Relaxed surfaces of ScVMoO7 (P-1)

Miller indices refer to the conventional cell with roughly a = 5.7 Å, b = 6.9 Å, c = 8.1 Å, alpha = 83.8°, beta = 90.5°, gamma = 78.3°. A slab's termination, or an adsorbate's site, needn't be the most stable one. Unless it was free, the lattice is the bulk crystal's, which may come from another functional.

A (010) slab (4 Mo, 28 O, 4 Sc and 4 V atoms), relaxed in r2SCAN+U:
40
Lattice="5.7222 0 0 0.0219 8.0189 0 0 0 26.7614" pbc="T T F"
O 1.183 6.9 7.635
O 3.939 6.883 7.734
O 1.112 1.745 7.827
O 3.966 1.724 7.87
O 2.528 4.371 7.915
Sc 5.404 0.219 8.1
V 2.533 6.15 8.305
Mo 2.533 2.595 8.447
O 5.239 3.953 9.694
O 2.456 6.359 9.969
O 5.527 0.148 10.083
O 2.496 2.494 10.145
Mo 5.286 3.908 11.391
V 5.309 0.396 11.725
O 1.005 4.752 11.928
O 5.292 2.159 12.025
O 3.902 4.802 12.026
Sc 2.437 6.26 11.996
O 3.878 7.759 12.163
O 0.893 7.618 12.575
O 2.459 6.084 14.187
O 5.196 5.942 14.598
O 5.151 0.881 14.735
O 3.76 3.523 14.737
O 2.325 0.931 14.834
Sc 0.916 7.442 14.766
V 3.744 5.287 15.037
Mo 3.766 1.775 15.371
O 0.834 3.188 16.617
O 3.525 5.535 16.678
O 0.896 7.342 16.792
O 3.814 1.73 17.068
Mo 0.797 3.088 18.314
V 0.82 7.551 18.456
Sc 3.648 5.463 18.661
O 0.802 1.311 18.846
O 2.219 3.938 18.935
O 5.087 3.959 18.891
O 5.135 6.818 19.027
O 2.17 6.802 19.126
